Relaxed structures from a DFT study of O2 adsorbed on Si-terminated tetragonal MoSi2(112) precovered with 12.1 O per nm²

They can include metastable forms and reference structures, such as a clean host or a free molecule. Learned potentials proposed many of the starting structures, and made any amorphous part.

A slab (Mo24O17Si60), relaxed in rev-vdW-DF2 with the first 48 atoms held:
101
Lattice="12.8556 0 0 -3.222 9.6417 0 0 0 25" pbc="T T F"
Si 3.178 3.18 6
Si 9.606 3.18 6
Si -0.039 6.394 6
Si 6.389 6.394 6
Si 3.172 9.608 6
Si 9.6 9.608 6
Si 5.609 2.397 6.673
Si 12.036 2.397 6.673
Si 2.392 5.611 6.673
Si 8.82 5.611 6.673
Si -0.825 8.825 6.673
Si 5.603 8.825 6.673
Mo 1.581 1.583 7.321
Mo 8.009 1.583 7.321
Mo 4.793 4.797 7.321
Mo 11.22 4.797 7.321
Mo 1.576 8.011 7.321
Mo 8.004 8.011 7.321
Si 3.982 0.769 7.968
Si 10.41 0.769 7.968
Si 0.765 3.983 7.968
Si 7.193 3.983 7.968
Si 3.977 7.197 7.968
Si 10.404 7.197 7.968
Si 3.196 3.199 8.641
Si 9.624 3.199 8.641
Si -0.02 6.413 8.641
Si 6.407 6.413 8.641
Si 3.191 9.627 8.641
Si 9.619 9.627 8.641
Mo 5.597 2.385 9.289
Mo 12.024 2.385 9.289
Mo 2.38 5.599 9.289
Mo 8.808 5.599 9.289
Mo -0.836 8.813 9.289
Mo 5.591 8.813 9.289
Si 1.57 1.571 9.937
Si 7.997 1.571 9.937
Si 4.781 4.785 9.937
Si 11.209 4.785 9.937
Si 1.564 7.999 9.937
Si 7.992 7.999 9.937
Si 4 0.787 10.609
Si 10.428 0.787 10.609
Si 0.784 4.001 10.609
Si 7.212 4.001 10.609
Si 3.995 7.215 10.609
Si 10.423 7.215 10.609
Mo 3.212 3.196 11.191
Mo 9.62 3.191 11.204
Mo -0.02 6.427 11.195
Mo 6.393 6.414 11.188
Mo 3.191 9.619 11.204
Mo 9.61 9.626 11.211
Si 5.622 2.397 12.042
Si 12.025 2.376 12.027
Si 2.426 5.576 11.994
Si 8.78 5.619 11.967
Si 5.57 8.804 11.95
Si -0.805 8.814 12.226
Si 8.104 1.638 12.506
Si 1.712 1.667 12.518
Si -1.537 4.869 12.49
Si 4.877 4.911 12.533
Si 8.095 8.053 12.537
Si 1.639 8.132 12.566
Mo 0.826 3.982 13.096
Mo 7.217 4.033 13.117
Mo 10.39 7.17 13.111
Mo 10.414 0.726 13.202
Mo 4.072 0.818 13.234
Mo 3.94 7.263 13.213
Si 5.711 8.772 14.459
O 12.332 0.762 14.643
Si 10.075 2.697 14.601
Si 2.183 5.857 14.58
Si -2.705 9.064 14.581
O 9.073 4.022 14.71
O 0.486 5.513 14.653
O 3.942 2.68 14.827
O 4.054 9.033 14.769
Si -0.022 2.426 14.931
O 5.656 7.101 14.865
Si 5.897 0.375 15.038
Si 5.58 3.241 14.974
Si 2.401 3.381 15.045
Si 6.582 5.657 15.011
Si 9.464 5.738 15.008
Si -0.892 6.508 14.975
Si 0.016 9.251 15.441
O 6.361 1.9 15.567
O 11.381 2.969 15.576
O 8.012 6.129 15.74
O 0.044 7.627 15.741
O -1.61 9.573 15.683
O 2.766 4.841 15.77
O 1.28 2.552 15.982
O 5.71 4.58 15.97
O 10.828 5.763 15.988
O 2.167 9.232 16.46
O 4.087 0.277 16.752

A slab (Mo24O17Si60), relaxed in rev-vdW-DF2 with the first 48 atoms held:
101
Lattice="12.8556 0 0 -3.222 9.6417 0 0 0 25" pbc="T T F"
Si 3.178 3.18 6
Si 9.606 3.18 6
Si -0.039 6.394 6
Si 6.389 6.394 6
Si 3.172 9.608 6
Si 9.6 9.608 6
Si 5.609 2.397 6.673
Si 12.036 2.397 6.673
Si 2.392 5.611 6.673
Si 8.82 5.611 6.673
Si -0.825 8.825 6.673
Si 5.603 8.825 6.673
Mo 1.581 1.583 7.321
Mo 8.009 1.583 7.321
Mo 4.793 4.797 7.321
Mo 11.22 4.797 7.321
Mo 1.576 8.011 7.321
Mo 8.004 8.011 7.321
Si 3.982 0.769 7.968
Si 10.41 0.769 7.968
Si 0.765 3.983 7.968
Si 7.193 3.983 7.968
Si 3.977 7.197 7.968
Si 10.404 7.197 7.968
Si 3.196 3.199 8.641
Si 9.624 3.199 8.641
Si -0.02 6.413 8.641
Si 6.407 6.413 8.641
Si 3.191 9.627 8.641
Si 9.619 9.627 8.641
Mo 5.597 2.385 9.289
Mo 12.024 2.385 9.289
Mo 2.38 5.599 9.289
Mo 8.808 5.599 9.289
Mo -0.836 8.813 9.289
Mo 5.591 8.813 9.289
Si 1.57 1.571 9.937
Si 7.997 1.571 9.937
Si 4.781 4.785 9.937
Si 11.209 4.785 9.937
Si 1.564 7.999 9.937
Si 7.992 7.999 9.937
Si 4 0.787 10.609
Si 10.428 0.787 10.609
Si 0.784 4.001 10.609
Si 7.212 4.001 10.609
Si 3.995 7.215 10.609
Si 10.423 7.215 10.609
Mo 3.203 3.196 11.193
Mo 9.611 3.195 11.2
Mo -0.025 6.428 11.192
Mo 6.396 6.412 11.191
Mo 3.184 9.629 11.223
Mo 9.626 9.624 11.207
Si 5.607 2.428 12.012
Si 12.016 2.41 12.007
Si 2.43 5.577 12.017
Si 8.778 5.612 11.978
Si 5.592 8.808 11.998
Si -0.833 8.796 12.141
Si 8.131 1.649 12.543
Si 1.673 1.692 12.527
Si -1.54 4.86 12.51
Si 1.637 8.097 12.529
Si 8.074 8.064 12.539
Si 4.871 4.931 12.553
Mo 10.439 0.743 13.116
Mo 0.806 4.002 13.107
Mo 7.195 4.041 13.134
Mo 10.39 7.15 13.13
Mo 4.036 0.817 13.211
Mo 3.952 7.274 13.207
Si 6.085 0.607 14.506
O 12.247 0.765 14.594
Si 2.215 5.861 14.597
Si -2.885 9.028 14.566
O 0.505 5.545 14.675
O 4.025 9.069 14.711
O 3.911 2.696 14.835
O 9.068 3.874 14.798
Si 5.797 8.991 14.798
O 5.749 7.246 14.921
Si -0.111 2.435 14.954
Si 9.879 2.369 15.018
Si 5.54 3.302 14.981
Si 2.355 3.369 15.045
Si 9.487 5.555 15.023
Si 6.588 5.738 15.029
Si -0.89 6.482 15.002
Si -0.243 9.12 14.972
O 6.252 1.874 15.556
O -1.715 9.534 15.619
O 11.335 2.839 15.707
O 8.064 6.08 15.738
O 0.047 7.692 15.739
O 2.738 4.818 15.792
O 1.238 2.521 15.963
O 5.69 4.643 15.971
O 10.862 5.695 15.997
O 8.969 1.518 16.208
O 9.373 0.08 16.305
